Relaxed structures from a DFT study of these cases:
- a regular C-C bond with added O near the interface of SiO2 on the polar faces of 4H-SiC (model 4)
- a regular C-C bond near the interface of SiO2 on the polar faces of 4H-SiC (model 4)

They can include metastable forms and reference structures, such as a clean host or a free molecule. Learned potentials proposed many of the starting structures, and made any amorphous part.

A periodic cell (C92H8O63Si118, charge -2), relaxed in r2SCAN:
281
Lattice="11.0972 0 0 -0.4268 11.089 0 -0.2095 -0.4619 25.8273" pbc="T T T"
C 8.884 4.121 0.641
C 10.213 9.213 0.554
C 1.646 0.392 0.711
C 9.738 1.123 0.719
C 6.713 1.916 0.687
C 0.762 3.328 0.71
C 7.178 9.963 0.687
C 4.181 10.663 0.735
C 3.77 2.573 0.829
C 5.921 4.715 0.812
C 2.947 5.533 0.777
C -0.044 6.279 0.76
C 8.045 7.032 0.792
C 5.072 7.736 0.827
C 2.183 8.557 0.76
Si 6.317 0.149 1.264
Si 8.452 2.372 1.308
Si 10.594 4.57 1.349
Si 1.68 6.787 1.313
Si 9.77 7.519 1.319
Si 0.807 9.743 1.318
Si 8.919 10.46 1.268
Si 3.351 0.84 1.383
Si 0.35 1.607 1.354
Si 2.48 3.817 1.364
Si 7.627 5.303 1.379
Si 4.644 6.006 1.372
Si 6.771 8.239 1.393
Si 5.446 3.056 1.525
Si 3.84 8.97 1.518
C 6.347 0.128 3.193
C 0.363 1.601 3.236
C 8.473 2.351 3.212
C 10.604 4.557 3.235
C 1.662 6.789 3.221
C 9.767 7.525 3.221
C 0.798 9.724 3.214
C 8.914 10.461 3.181
C 3.355 0.845 3.266
C 2.492 3.813 3.255
C 7.627 5.293 3.261
C 4.653 6.017 3.266
C 6.777 8.259 3.27
C 3.812 8.987 3.347
C 5.48 3.06 3.353
Si 1.639 0.363 3.877
Si 9.747 1.1 3.853
Si 6.784 1.826 3.895
Si 3.758 2.573 3.919
Si 0.785 3.327 3.88
Si 8.905 4.063 3.878
Si 5.926 4.803 3.919
Si 2.928 5.542 3.876
Si -0.05 6.287 3.859
Si 8.06 7.023 3.885
Si 5.086 7.741 3.927
Si 2.077 8.497 3.888
Si 10.185 9.244 3.857
Si 7.203 9.991 3.856
Si 4.231 10.727 3.901
C 9.749 1.103 5.747
C -0.06 6.283 5.746
C 10.177 9.242 5.745
C 1.644 0.362 5.757
C 6.777 1.834 5.776
C 3.77 2.578 5.786
C 0.781 3.32 5.76
C 8.901 4.057 5.763
C 5.924 4.798 5.788
C 2.928 5.541 5.759
C 8.052 7.018 5.764
C 5.068 7.754 5.793
C 2.065 8.5 5.767
C 7.197 9.982 5.753
C 4.22 10.724 5.778
Si 8.051 0.608 6.405
Si 5.065 1.353 6.418
Si 2.06 2.09 6.4
Si 10.176 2.823 6.405
Si 7.198 3.561 6.417
Si 4.208 4.306 6.399
Si 1.214 5.047 6.381
Si 9.329 5.787 6.394
Si 6.345 6.524 6.412
Si 3.352 7.266 6.401
Si 0.353 8.009 6.399
Si 8.474 8.744 6.395
Si 5.494 9.484 6.414
Si 2.502 10.227 6.402
Si 10.603 10.964 6.389
C 11.025 -0.123 8.282
C 8.042 0.607 8.305
C 5.06 1.343 8.309
C 2.06 2.097 8.285
C 10.17 2.823 8.302
C 7.194 3.561 8.309
C 4.203 4.3 8.276
C 1.209 5.044 8.268
C 9.317 5.779 8.285
C 6.328 6.52 8.298
C 3.344 7.262 8.285
C 0.352 8.007 8.289
C 8.464 8.746 8.287
C 5.483 9.485 8.307
C 2.496 10.226 8.289
Si 1.639 0.375 8.908
Si 9.747 1.095 8.946
Si 6.766 1.839 8.947
Si 3.775 2.578 8.904
Si 0.781 3.329 8.925
Si 8.903 4.059 8.941
Si 5.905 4.79 8.92
Si 2.922 5.526 8.893
Si -0.071 6.271 8.903
Si 8.035 7.017 8.91
Si 5.051 7.759 8.927
Si 2.067 8.498 8.91
Si 10.169 9.248 8.92
Si 7.195 9.973 8.945
Si 4.201 10.709 8.944
C 1.651 0.382 10.778
C 9.741 1.094 10.843
C 6.771 1.84 10.843
C 3.782 2.571 10.775
C 0.786 3.337 10.819
C 8.912 4.061 10.841
C 5.903 4.784 10.803
C 2.931 5.509 10.758
C -0.062 6.266 10.775
C 8.034 7.014 10.779
C 5.05 7.761 10.818
C 2.072 8.491 10.785
C 10.174 9.257 10.798
C 7.197 9.979 10.84
C 4.205 10.703 10.848
Si 3.355 0.872 11.439
Si 0.356 1.601 11.411
Si 5.462 3.056 11.443
Si 2.515 3.785 11.421
Si 7.609 5.287 11.424
Si 4.618 6.027 11.403
Si 1.655 6.747 11.377
Si 9.762 7.515 11.367
Si 6.767 8.254 11.436
Si 0.8 9.743 11.397
Si 6.348 0.117 11.492
Si 8.478 2.338 11.498
Si 10.616 4.573 11.508
Si 3.756 8.973 11.493
Si 8.89 10.46 11.537
C 1.697 6.689 13.21
C 9.755 7.506 13.19
C 0.852 9.793 13.241
C 0.338 1.603 13.273
C 2.631 3.662 13.327
C 7.569 5.277 13.306
C 4.604 6.031 13.278
C 6.777 8.25 13.331
C 6.328 0.128 13.396
C 3.391 1.025 13.355
C 8.447 2.367 13.421
C 5.307 3.014 13.361
C 3.749 8.975 13.442
C 10.642 4.583 13.487
C 8.884 10.442 13.511
C 3.788 2.574 13.816
Si 8.101 7.023 13.832
Si 1.656 0.407 13.872
Si 0.842 3.279 13.944
Si 5.816 4.78 13.901
Si 2.93 5.465 13.877
Si 5.087 7.718 13.933
Si 9.754 1.107 13.984
Si 6.721 1.861 14.015
Si 8.864 4.115 14.023
Si 0.014 6.472 14
Si 1.911 8.41 14
Si 10.351 9.103 14.041
Si 4.174 10.746 13.975
Si 7.133 9.953 14.056
O 3.88 2.6 15.222
C 0.421 7.976 15.198
O 1.492 0.462 15.532
O 5.693 4.923 15.533
O 2.817 5.437 15.516
O 8.378 6.986 15.459
O 10.025 1.221 15.629
O 6.934 1.929 15.649
H 2.991 2.55 15.599
O 0.891 3.013 15.609
O 5.354 7.519 15.562
O 4.215 10.622 15.621
O 8.616 4.356 15.661
O 6.76 9.885 15.701
Si 0.434 1.533 16.162
H 0.4 8.051 16.276
Si 8.441 5.749 16.499
Si 5.616 6.221 16.512
Si 5.43 10.209 16.606
Si 2.901 5.505 17.113
Si 6.718 1.848 17.235
O 7.037 6.024 17.334
O 9.763 5.753 17.43
O 4.309 6.263 17.488
O 6.18 0.375 17.574
O 5.597 2.925 17.649
O 1.449 6.101 17.559
O 0.536 1.471 17.758
O 4.878 9.185 17.771
O 3.189 4.111 17.902
O 8.032 1.965 18.207
Si -0.028 6.217 18.231
O -0.353 7.772 18.592
Si 4.474 3.46 18.66
Si 0.232 0.892 19.225
O 10.495 10.397 19.156
Si 4.582 9.626 19.309
O 3.926 -0.268 19.465
O 3.77 2.284 19.475
O 0.047 5.254 19.56
Si -0.017 8.964 19.625
O 5.342 4.356 19.724
O 10.116 1.793 19.832
Si 8.492 1.966 19.77
O 1.585 9.02 19.764
O 5.955 10.017 20.013
O 1.589 0.961 20.112
Si 3.209 0.98 20.186
O 2.263 6.48 20.239
O 4.034 8.378 20.2
O 7.893 3.378 20.351
Si 2.534 8.033 20.628
O 7.963 0.767 20.746
Si 1.092 5.468 20.757
Si 6.424 3.898 20.853
O 8.25 9.273 20.936
O 10.582 8.51 21.102
Si 7.067 10.351 21.09
O 1.816 4.165 21.4
O 5.803 2.601 21.589
O 8.588 6.755 21.728
O 3.644 1.092 21.756
Si 9.158 8.269 21.805
O 6.559 5.139 21.879
O 0.404 6.19 22.034
O 2.15 8.223 22.208
Si 4.573 2.166 22.521
O 6.556 10.077 22.607
Si 7.502 6.108 22.753
Si 2.444 4.378 22.902
O 3.787 3.517 22.952
Si 1.396 7.037 23.038
O 2.618 5.958 23.301
O 6.639 7.38 23.366
O 9.185 8.576 23.408
Si 6.248 8.947 23.737
O 5.207 1.544 23.882
O 8.252 5.177 23.887
O 4.639 9.035 23.938
O 7.649 2.556 24.042
O 2.969 -0.344 24.138
O 1.005 1.437 24.107
O 10.12 3.243 24.088
O 1.461 3.934 24.076
O -0.019 10.066 24.074
O 0.324 7.474 24.169
Si 10.372 8.689 24.525
Si 8.655 3.729 24.585
Si 1.475 0.007 24.689
Si 0.473 2.846 24.698
Si 6.272 2.279 24.868
Si 3.467 9.625 24.876
O 7.04 9.461 25.052
O 5.741 3.839 25.215
O 2.453 8.327 25.185
H 9.533 0.671 25.447
H 2.775 5.082 25.515
H -0.26 5.801 25.493
H 7.797 6.574 25.529
H 3.626 2.123 25.563
H 4.805 7.278 25.562

A periodic cell (C92H8O63Si118), relaxed in r2SCAN:
281
Lattice="11.0972 0 0 -0.4268 11.089 0 -0.2095 -0.4619 25.8273" pbc="T T T"
C 8.885 4.118 0.644
C 10.212 9.212 0.553
C 1.645 0.39 0.708
C 9.738 1.12 0.717
C 6.713 1.915 0.686
C 0.762 3.327 0.709
C 7.176 9.961 0.685
C 4.181 10.663 0.74
C 3.769 2.572 0.827
C 5.921 4.713 0.809
C 2.947 5.531 0.776
C -0.044 6.276 0.759
C 8.046 7.029 0.789
C 5.071 7.734 0.824
C 2.182 8.558 0.762
Si 6.315 0.149 1.255
Si 0.351 1.605 1.343
Si 8.451 2.369 1.297
Si 10.594 4.567 1.34
Si 1.68 6.785 1.303
Si 9.77 7.518 1.308
Si 0.804 9.744 1.308
Si 8.92 10.457 1.257
Si 3.349 0.839 1.374
Si 2.479 3.815 1.354
Si 7.628 5.302 1.371
Si 4.645 6.004 1.361
Si 6.771 8.236 1.382
Si 5.445 3.054 1.515
Si 3.842 8.969 1.512
C 6.351 0.127 3.195
C 0.365 1.597 3.233
C 8.472 2.348 3.211
C 10.604 4.556 3.235
C 1.664 6.789 3.218
C 9.766 7.523 3.216
C 0.797 9.724 3.213
C 8.914 10.46 3.182
C 3.356 0.845 3.264
C 5.478 3.058 3.348
C 2.492 3.811 3.253
C 7.626 5.293 3.262
C 4.657 6.016 3.263
C 6.778 8.255 3.265
C 3.811 8.985 3.346
Si 9.752 1.103 3.84
Si -0.052 6.29 3.846
Si 10.185 9.238 3.848
Si 7.204 9.985 3.846
Si 1.643 0.361 3.865
Si 6.782 1.831 3.884
Si 3.761 2.572 3.909
Si 0.784 3.323 3.868
Si 8.905 4.06 3.872
Si 5.927 4.797 3.909
Si 2.933 5.541 3.863
Si 8.064 7.023 3.872
Si 5.087 7.741 3.913
Si 2.077 8.497 3.881
Si 4.231 10.725 3.893
C 9.753 1.103 5.741
C -0.056 6.283 5.74
C 10.185 9.242 5.742
C 7.202 9.984 5.747
C 1.647 0.364 5.754
C 6.782 1.836 5.773
C 3.777 2.576 5.783
C 0.787 3.32 5.753
C 8.907 4.055 5.761
C 5.928 4.798 5.784
C 2.931 5.542 5.751
C 8.057 7.019 5.761
C 5.076 7.753 5.786
C 2.073 8.501 5.763
C 4.225 10.723 5.775
Si 8.057 0.609 6.403
Si 5.072 1.351 6.412
Si 2.067 2.094 6.394
Si 10.183 2.823 6.396
Si 7.207 3.562 6.409
Si 4.212 4.307 6.39
Si 1.221 5.046 6.375
Si 9.335 5.782 6.385
Si 6.35 6.523 6.408
Si 3.359 7.265 6.392
Si 0.365 8.008 6.385
Si 8.478 8.749 6.383
Si 5.502 9.487 6.405
Si 2.509 10.228 6.391
Si 10.608 10.966 6.382
C -0.059 -0.116 8.277
C 8.055 0.61 8.303
C 5.074 1.347 8.307
C 2.072 2.103 8.28
C 10.184 2.822 8.302
C 7.208 3.563 8.307
C 4.216 4.303 8.271
C 1.222 5.046 8.262
C 9.33 5.781 8.278
C 6.338 6.523 8.293
C 3.358 7.264 8.279
C 0.364 8.009 8.279
C 8.474 8.749 8.279
C 5.5 9.488 8.306
C 2.511 10.23 8.283
Si 1.655 0.381 8.895
Si 9.754 1.097 8.94
Si 6.78 1.842 8.943
Si 3.786 2.583 8.898
Si 0.793 3.334 8.919
Si 8.917 4.06 8.936
Si 5.917 4.793 8.911
Si 2.934 5.528 8.883
Si -0.057 6.271 8.888
Si 8.044 7.016 8.894
Si 5.061 7.763 8.92
Si 2.081 8.5 8.895
Si 10.18 9.252 8.897
Si 7.208 9.98 8.939
Si 4.215 10.711 8.939
C 1.661 0.394 10.765
C 9.748 1.093 10.848
C 6.78 1.843 10.841
C 3.79 2.578 10.77
C 0.793 3.342 10.818
C 8.921 4.066 10.842
C 5.91 4.787 10.795
C 2.937 5.513 10.751
C -0.053 6.271 10.761
C 8.037 7.015 10.764
C 5.057 7.765 10.814
C 2.08 8.496 10.772
C 10.185 9.258 10.777
C 7.208 9.983 10.844
C 4.212 10.706 10.848
Si 9.761 7.514 11.335
Si 3.365 0.881 11.433
Si 0.367 1.608 11.419
Si 5.471 3.06 11.441
Si 2.524 3.787 11.425
Si 7.612 5.29 11.418
Si 4.624 6.029 11.395
Si 1.666 6.75 11.357
Si 6.775 8.254 11.435
Si 0.811 9.757 11.364
Si 6.351 0.121 11.489
Si 8.484 2.346 11.494
Si 10.627 4.585 11.498
Si 3.759 8.976 11.482
Si 8.914 10.448 11.521
C 1.699 6.698 13.2
C 9.754 7.513 13.153
C 0.852 9.805 13.207
C 3.404 1.028 13.348
C 0.35 1.614 13.276
C 2.637 3.667 13.332
C 7.572 5.278 13.305
C 4.603 6.032 13.267
C 6.782 8.247 13.328
C 6.349 0.122 13.393
C 8.466 2.358 13.417
C 5.321 3.013 13.355
C 10.653 4.609 13.504
C 3.738 8.975 13.453
C 8.921 10.416 13.551
C 3.797 2.552 13.819
Si 8.103 7.019 13.829
Si 1.666 0.426 13.882
Si 5.818 4.781 13.886
Si 2.933 5.465 13.879
Si 0.005 6.48 13.943
Si 5.09 7.71 13.931
Si 1.907 8.429 13.934
Si 10.355 9.109 13.949
Si 9.779 1.109 14.013
Si 6.735 1.86 14.018
Si 0.86 3.285 13.978
Si 8.868 4.111 14.026
Si 4.188 10.751 13.986
Si 7.139 9.94 14.076
O 3.797 2.447 15.219
C 0.387 8.015 15.16
O 8.428 6.979 15.444
O 1.467 0.435 15.523
O 5.617 4.88 15.525
O 2.81 5.449 15.515
O 5.368 7.492 15.547
O 10.039 1.209 15.647
O 6.933 1.934 15.647
O 0.837 3.033 15.621
H 4.254 3.207 15.606
O 4.234 10.607 15.621
O 8.602 4.347 15.651
O 6.767 9.863 15.707
Si 0.457 1.542 16.184
H 0.39 8.074 16.241
Si 8.448 5.74 16.495
Si 5.592 6.198 16.51
Si 5.44 10.198 16.624
Si 2.879 5.506 17.127
Si 6.71 1.85 17.242
O 7.027 6.001 17.291
O 9.767 5.742 17.416
O 1.427 6.108 17.539
O 4.291 6.271 17.479
O 6.21 0.365 17.573
O 5.528 2.894 17.593
O 0.562 1.463 17.772
O 4.88 9.177 17.776
O 3.186 4.116 17.903
O 8.004 2.013 18.22
Si -0.04 6.216 18.245
O -0.369 7.771 18.581
Si 4.458 3.442 18.669
Si 0.232 0.884 19.236
O 10.484 10.392 19.151
Si 4.573 9.618 19.321
O 3.92 -0.271 19.456
O 3.749 2.282 19.491
O 0.037 5.246 19.561
Si -0.029 8.961 19.624
O 5.37 4.328 19.696
O 10.112 1.793 19.82
Si 8.491 1.974 19.783
O 1.574 9.01 19.756
O 5.944 10.014 20.022
O 1.58 0.943 20.133
Si 3.199 0.965 20.196
O 2.244 6.472 20.233
O 4.022 8.366 20.199
O 7.908 3.384 20.383
Si 2.519 8.026 20.626
O 7.958 0.765 20.738
Si 1.08 5.458 20.763
Si 6.429 3.892 20.861
O 8.244 9.27 20.936
O 10.574 8.495 21.097
Si 7.063 10.35 21.092
O 1.81 4.157 21.403
O 5.8 2.593 21.587
O 8.574 6.747 21.726
O 3.647 1.073 21.762
Si 9.149 8.259 21.8
O 6.539 5.136 21.884
O 0.391 6.179 22.04
O 2.137 8.217 22.206
Si 4.571 2.157 22.519
O 6.558 10.079 22.613
Si 7.489 6.105 22.752
Si 2.446 4.373 22.9
O 3.786 3.508 22.951
Si 1.388 7.027 23.033
O 2.615 5.955 23.299
O 6.635 7.378 23.376
O 9.182 8.564 23.407
Si 6.249 8.947 23.736
O 5.205 1.539 23.886
O 8.239 5.176 23.892
O 4.641 9.033 23.948
O 7.654 2.549 24.046
O 2.969 -0.346 24.142
O 0.999 1.435 24.108
O 10.122 3.253 24.091
O 1.472 3.932 24.085
O -0.022 10.063 24.074
O 0.329 7.47 24.178
Si 10.372 8.683 24.515
Si 8.653 3.73 24.578
Si 1.473 0.005 24.679
Si 0.474 2.848 24.691
Si 6.272 2.275 24.86
Si 3.467 9.625 24.875
O 7.04 9.461 25.057
O 5.743 3.836 25.217
O 2.455 8.327 25.2
H 9.534 0.669 25.444
H 2.774 5.079 25.513
H -0.257 5.798 25.492
H 7.797 6.568 25.525
H 3.624 2.122 25.561
H 4.804 7.278 25.559

A periodic cell (C92H8O63Si118), relaxed in r2SCAN:
281
Lattice="11.0972 0 0 -0.4268 11.089 0 -0.2095 -0.4619 25.8273" pbc="T T T"
C 8.885 4.117 0.644
C 10.213 9.211 0.553
C 1.646 0.39 0.708
C 9.738 1.119 0.717
C 6.713 1.914 0.686
C 0.762 3.326 0.709
C 7.176 9.96 0.684
C 4.181 10.662 0.739
C 3.769 2.571 0.827
C 5.921 4.713 0.809
C 2.947 5.53 0.777
C -0.044 6.276 0.759
C 8.046 7.029 0.789
C 5.071 7.733 0.824
C 2.183 8.557 0.762
Si 6.315 0.148 1.254
Si 0.351 1.604 1.342
Si 8.451 2.368 1.297
Si 10.594 4.566 1.34
Si 1.68 6.784 1.303
Si 9.769 7.517 1.307
Si 0.804 9.743 1.308
Si 8.92 10.456 1.257
Si 3.349 0.838 1.374
Si 2.479 3.814 1.354
Si 7.628 5.301 1.371
Si 4.645 6.003 1.361
Si 6.771 8.235 1.381
Si 5.446 3.053 1.514
Si 3.842 8.967 1.512
C 6.35 0.126 3.195
C 0.364 1.596 3.232
C 8.471 2.347 3.211
C 10.603 4.555 3.235
C 1.663 6.787 3.218
C 9.765 7.522 3.216
C 0.796 9.723 3.213
C 8.913 10.459 3.182
C 3.355 0.843 3.264
C 5.478 3.057 3.348
C 2.491 3.81 3.254
C 7.626 5.291 3.262
C 4.657 6.015 3.264
C 6.777 8.254 3.265
C 3.81 8.983 3.346
Si 9.751 1.102 3.839
Si -0.053 6.289 3.846
Si 10.184 9.236 3.848
Si 7.203 9.983 3.846
Si 1.643 0.359 3.864
Si 6.78 1.83 3.884
Si 3.76 2.571 3.909
Si 0.783 3.322 3.867
Si 8.904 4.059 3.872
Si 5.926 4.796 3.91
Si 2.932 5.539 3.863
Si 8.063 7.022 3.872
Si 5.086 7.74 3.913
Si 2.076 8.496 3.881
Si 4.229 10.724 3.893
C 9.751 1.101 5.741
C -0.058 6.281 5.741
C 10.183 9.24 5.742
C 7.2 9.983 5.747
C 1.645 0.363 5.754
C 6.78 1.835 5.774
C 3.775 2.575 5.783
C 0.786 3.318 5.753
C 8.905 4.054 5.761
C 5.926 4.797 5.784
C 2.93 5.54 5.751
C 8.055 7.018 5.761
C 5.074 7.752 5.786
C 2.071 8.499 5.764
C 4.223 10.722 5.775
Si 8.055 0.607 6.403
Si 5.07 1.349 6.412
Si 2.065 2.092 6.394
Si 10.181 2.822 6.395
Si 7.205 3.561 6.409
Si 4.21 4.306 6.391
Si 1.219 5.045 6.375
Si 9.334 5.781 6.385
Si 6.348 6.521 6.409
Si 3.357 7.264 6.392
Si 0.363 8.007 6.385
Si 8.476 8.748 6.383
Si 5.5 9.485 6.405
Si 2.507 10.227 6.391
Si 10.606 10.964 6.381
C -0.062 -0.117 8.277
C 8.051 0.609 8.303
C 5.071 1.345 8.307
C 2.069 2.101 8.28
C 10.182 2.82 8.302
C 7.205 3.562 8.308
C 4.214 4.301 8.271
C 1.22 5.044 8.262
C 9.327 5.78 8.278
C 6.335 6.521 8.294
C 3.356 7.262 8.28
C 0.361 8.008 8.28
C 8.471 8.747 8.279
C 5.497 9.486 8.307
C 2.508 10.228 8.283
Si 1.652 0.379 8.893
Si 9.751 1.095 8.939
Si 6.776 1.84 8.943
Si 3.784 2.58 8.898
Si 0.79 3.333 8.917
Si 8.914 4.059 8.935
Si 5.914 4.791 8.913
Si 2.932 5.526 8.884
Si -0.06 6.269 8.888
Si 8.04 7.015 8.895
Si 5.058 7.761 8.922
Si 2.079 8.498 8.895
Si 10.176 9.251 8.896
Si 7.205 9.979 8.94
Si 4.211 10.709 8.94
C 1.657 0.391 10.764
C 9.742 1.092 10.848
C 6.775 1.843 10.841
C 3.786 2.575 10.77
C 0.789 3.34 10.817
C 8.919 4.064 10.841
C 5.907 4.785 10.797
C 2.935 5.513 10.752
C -0.056 6.269 10.762
C 8.033 7.014 10.765
C 5.054 7.763 10.817
C 2.077 8.494 10.771
C 10.18 9.256 10.776
C 7.204 9.981 10.845
C 4.208 10.704 10.848
Si 9.758 7.512 11.335
Si 3.361 0.878 11.436
Si 0.362 1.605 11.413
Si 5.466 3.059 11.444
Si 2.521 3.787 11.419
Si 7.609 5.288 11.42
Si 4.623 6.027 11.402
Si 1.663 6.749 11.358
Si 6.771 8.253 11.438
Si 0.806 9.753 11.361
Si 6.347 0.12 11.49
Si 8.479 2.346 11.493
Si 10.623 4.582 11.497
Si 3.756 8.974 11.484
Si 8.909 10.446 11.521
C 1.697 6.696 13.199
C 9.751 7.509 13.153
C 0.845 9.799 13.203
C 0.344 1.61 13.272
C 2.634 3.671 13.325
C 7.571 5.276 13.302
C 4.603 6.032 13.274
C 6.778 8.247 13.332
C 6.343 0.123 13.393
C 3.395 1.027 13.353
C 8.457 2.361 13.416
C 5.312 3.014 13.359
C 10.651 4.605 13.511
C 3.734 8.974 13.454
C 8.917 10.417 13.553
C 3.792 2.582 13.819
Si 8.099 7.016 13.829
Si 1.66 0.415 13.869
Si 5.816 4.779 13.907
Si 2.936 5.469 13.884
Si 0.004 6.48 13.945
Si 5.087 7.712 13.941
Si 1.904 8.426 13.933
Si 10.349 9.104 13.949
Si 9.769 1.113 14.003
Si 6.725 1.861 14.024
Si 0.857 3.282 13.958
Si 8.86 4.114 14.031
Si 4.182 10.752 13.983
Si 7.132 9.942 14.079
O 3.885 2.609 15.218
C 0.384 8.015 15.16
O 8.429 6.982 15.441
O 1.473 0.428 15.52
O 5.689 4.928 15.532
O 2.804 5.47 15.514
O 10.037 1.233 15.638
O 6.945 1.925 15.648
H 3 2.595 15.607
O 0.924 2.997 15.611
O 5.358 7.519 15.56
O 4.223 10.62 15.62
O 8.607 4.354 15.658
O 6.759 9.877 15.71
Si 0.45 1.524 16.182
H 0.389 8.072 16.241
Si 8.454 5.751 16.502
Si 5.616 6.223 16.52
Si 5.43 10.21 16.625
Si 2.9 5.509 17.124
Si 6.722 1.855 17.244
O 7.049 6.042 17.318
O 9.787 5.748 17.405
O 1.446 6.111 17.547
O 4.309 6.271 17.486
O 6.183 0.381 17.573
O 5.594 2.93 17.634
O 0.56 1.458 17.767
O 4.876 9.184 17.776
O 3.194 4.109 17.888
O 8.037 1.972 18.205
Si -0.024 6.22 18.244
O -0.357 7.775 18.581
Si 4.474 3.454 18.661
Si 0.235 0.887 19.241
O 10.493 10.394 19.155
Si 4.578 9.62 19.323
O 3.922 -0.273 19.462
O 3.765 2.276 19.462
O 0.046 5.249 19.559
Si -0.019 8.962 19.627
O 5.343 4.351 19.719
O 10.12 1.797 19.825
Si 8.496 1.968 19.774
O 1.583 9.012 19.761
O 5.953 10.019 20.015
O 1.589 0.955 20.125
Si 3.209 0.974 20.188
O 2.254 6.474 20.238
O 4.032 8.369 20.204
O 7.894 3.381 20.35
Si 2.529 8.028 20.63
O 7.967 0.767 20.743
Si 1.088 5.46 20.763
Si 6.425 3.896 20.854
O 8.248 9.271 20.935
O 10.579 8.498 21.099
Si 7.068 10.351 21.091
O 1.816 4.159 21.404
O 5.806 2.595 21.586
O 8.582 6.748 21.727
O 3.647 1.089 21.756
Si 9.153 8.261 21.8
O 6.552 5.134 21.884
O 0.397 6.18 22.039
O 2.143 8.219 22.21
Si 4.576 2.164 22.518
O 6.558 10.077 22.61
Si 7.497 6.105 22.752
Si 2.45 4.376 22.901
O 3.794 3.516 22.954
Si 1.391 7.029 23.035
O 2.617 5.957 23.304
O 6.641 7.377 23.376
O 9.184 8.567 23.407
Si 6.252 8.945 23.735
O 5.207 1.541 23.883
O 8.247 5.177 23.895
O 4.644 9.03 23.949
O 7.655 2.55 24.046
O 2.972 -0.347 24.14
O 1.004 1.435 24.108
O 10.124 3.249 24.092
O 1.474 3.931 24.085
O -0.021 10.064 24.074
O 0.33 7.471 24.178
Si 10.373 8.684 24.515
Si 8.656 3.73 24.578
Si 1.476 0.005 24.679
Si 0.477 2.847 24.69
Si 6.273 2.276 24.859
Si 3.469 9.624 24.874
O 7.043 9.462 25.056
O 5.743 3.836 25.217
O 2.455 8.326 25.2
H 9.534 0.667 25.444
H 2.774 5.078 25.514
H -0.257 5.797 25.492
H 7.797 6.567 25.526
H 3.625 2.121 25.561
H 4.803 7.277 25.559
